Relaxed structures from a DFT study of a 5-layer stack of WSe2 in AbA CaC AbA BcB CaC stacking; sites lettered from the bottom, anions in capitals

They can include metastable forms, forms that only their symmetry keeps from distorting, and reference structures, such as a clean host or a free molecule. Many lattices were held, and may come from another functional.

A free-standing sheet (10 Se and 5 W atoms), relaxed in r2SCAN+rVV10:
15
Lattice="2.8606 -1.6516 0 2.8606 1.6516 0 0 0 44" pbc="T T F"
Se 0 0 7.118
W 1.907 0 8.786
Se 0 0 10.453
Se 3.814 0 13.729
W 0 0 15.397
Se 3.814 0 17.065
Se 0 0 20.333
W 1.907 0 22
Se 0 0 23.668
Se 1.907 0 26.936
W 3.814 0 28.603
Se 1.907 0 30.271
Se 3.814 0 33.546
W 0 0 35.214
Se 3.814 0 36.881

A free-standing sheet (10 Se and 5 W atoms), relaxed in rev-vdW-DF2:
15
Lattice="2.857 -1.6495 0 2.857 1.6495 0 0 0 44" pbc="T T F"
Se 0 0 7.19
W 1.905 0 8.876
Se 0 0 10.564
Se 3.809 0 13.75
W 0 0 15.438
Se 3.809 0 17.127
Se 0 0 20.313
W 1.905 0 22
Se 0 0 23.689
Se 1.905 0 26.874
W 3.809 0 28.561
Se 1.905 0 30.25
Se 3.809 0 33.435
W 0 0 35.123
Se 3.809 0 36.809

A free-standing sheet (10 Se and 5 W atoms), relaxed in optB86b-vdW:
15
Lattice="2.855 -1.6483 0 2.855 1.6483 0 0 0 44" pbc="T T F"
Se 0 0 7.163
W 1.903 0 8.85
Se 0 0 10.538
Se 3.807 0 13.737
W 0 0 15.426
Se 3.807 0 17.114
Se 0 0 20.312
W 1.903 0 22
Se 0 0 23.69
Se 1.903 0 26.886
W 3.807 0 28.574
Se 1.903 0 30.263
Se 3.807 0 33.461
W 0 0 35.149
Se 3.807 0 36.836

A free-standing sheet (10 Se and 5 W atoms), relaxed in LDA:
15
Lattice="2.8167 -1.6262 0 2.8167 1.6262 0 0 0 44" pbc="T T F"
Se 0 0 7.47
W 1.878 0 9.141
Se 0 0 10.813
Se 3.756 0 13.895
W 0 0 15.568
Se 3.756 0 17.241
Se 0 0 20.329
W 1.878 0 22.001
Se 0 0 23.675
Se 1.878 0 26.761
W 3.756 0 28.432
Se 1.878 0 30.106
Se 3.756 0 33.185
W 0 0 34.857
Se 3.756 0 36.528
